Relaxed structures: P-6m2 ZrTe(10-11) on Cmcm Ta3N5(001)

1 cell of ZrTe(10-11) on 1 of Ta3N5(001), with [1-210] along [100]; the film is strained by +2.3% and +0.9% in the plane and −0.7% along its normal. The learned potential PET-MAD placed the film on the substrate, for up to three pairs of terminations. DFT then relaxed up to 6 Å on each side of the interface, with the rest of the substrate held and the rest of the film rigid, and the same atoms of each slab alone.

The interface (25 N, 15 Ta, 5 Te and 5 Zr atoms), relaxed in r2SCAN+rVV10:
50
Lattice="3.874 0 0 1.937 5.1202 0 0 0 50.4" pbc="T T F"
N 1.934 2.02 7.143
Ta 3.871 1.461 7.408
N 1.935 4.817 7.865
Ta 1.936 3.241 8.968
N 3.873 2.507 9.078
N 1.939 4.658 10.476
N 1.937 1.987 10.88
Ta 3.876 1.38 11.077
Ta 1.937 3.752 12.29
N 3.874 3.158 12.43
N 3.874 0.482 12.897
Ta 3.874 2.016 14.241
N 1.937 2.694 14.241
N 3.874 0.482 15.585
N 3.874 3.158 16.053
Ta 1.937 3.752 16.193
Ta 3.874 1.369 17.426
N 1.937 1.963 17.566
N 1.937 4.639 18.033
N 3.874 2.426 19.377
Ta 1.937 3.104 19.377
N 1.937 4.639 20.721
N 1.937 1.963 21.189
Ta 3.874 1.369 21.329
Ta 1.937 3.752 22.562
N 3.874 3.158 22.702
N 3.874 0.482 23.169
Ta 3.874 2.016 24.513
N 1.937 2.694 24.513
N 3.874 0.482 25.857
N 3.874 3.158 26.325
Ta 1.937 3.752 26.465
Ta 3.875 1.39 27.643
N 1.938 1.907 27.726
N 1.936 4.657 28.496
N 3.873 2.555 29.523
Ta 1.935 2.974 29.683
Ta 3.874 0.555 30.351
N 1.938 0.866 30.761
N 1.941 3.9 31.535
Zr 3.875 4.47 32.384
Te 3.875 1.636 33.28
Zr 1.94 2.161 35.363
Te 3.881 4.376 35.614
Zr 3.88 0.025 37.767
Te 1.944 2.22 38.194
Zr 3.881 2.968 40.326
Te 3.881 0.06 40.654
Zr 1.944 1.055 42.542
Te 3.88 3.115 43.289

The strained slab of P-6m2 ZrTe(10-11) alone (5 Te and 5 Zr atoms), relaxed in r2SCAN+rVV10:
10
Lattice="3.874 0 0 1.937 5.1202 0 0 0 24" pbc="T T F"
Te 3.878 1.081 6.826
Zr 3.879 3.967 6.99
Zr 1.941 2.11 9.029
Te 3.879 4.326 9.709
Zr 1.941 5.109 11.682
Te 1.943 2.183 12.109
Zr 3.88 2.931 14.24
Te 3.88 0.023 14.569
Zr 1.942 1.019 16.456
Te 3.879 3.078 17.203
